Relaxed point defects in ErAs (Fm-3m)

Each is one defect in a periodic cell, named by the atoms that it adds and removes. Nearby atoms may have rearranged, and its site needn't be the most stable one. Unless it was free, the lattice is the bulk crystal's, which may come from another functional.

One interstitial H atom (As16Er16H), relaxed in r2SCAN with the lattice free:
33
Lattice="-5.728 5.728 5.728 -5.749 -5.77 5.749 5.749 -5.749 5.77" pbc="T T T"
Er -2.867 -2.884 5.724
As 0.004 -2.862 5.746
As -2.869 -0.01 5.713
Er -5.731 -5.779 5.769
Er 0.018 -8.588 8.599
As -5.742 -5.768 8.588
Er -2.868 -5.768 8.612
As 0.007 -5.769 8.61
Er 2.881 -5.745 8.61
Er -0.008 -2.952 8.625
Er -5.744 -2.894 8.589
As -2.869 -2.895 8.598
Er -8.537 -0.004 8.604
As -5.72 -0.019 8.589
Er -2.901 -0.03 8.578
Er -5.721 2.855 8.591
Er -5.757 -5.753 11.405
Er -2.872 -8.638 11.489
As 0.01 -8.646 11.481
As -2.878 -5.766 11.495
Er 0.005 -5.768 11.484
Er -8.605 -2.905 11.462
As -5.73 -2.892 11.462
Er -2.856 -2.894 11.473
As 0.019 -2.895 11.486
As -8.595 -0.031 11.465
Er -5.721 -0.017 11.463
As -2.844 -0.022 11.46
As -5.668 -5.842 14.285
As -8.593 -2.918 14.335
As -2.846 -2.892 14.347
As -2.878 -8.632 14.361
H -6.592 -4.919 15.208
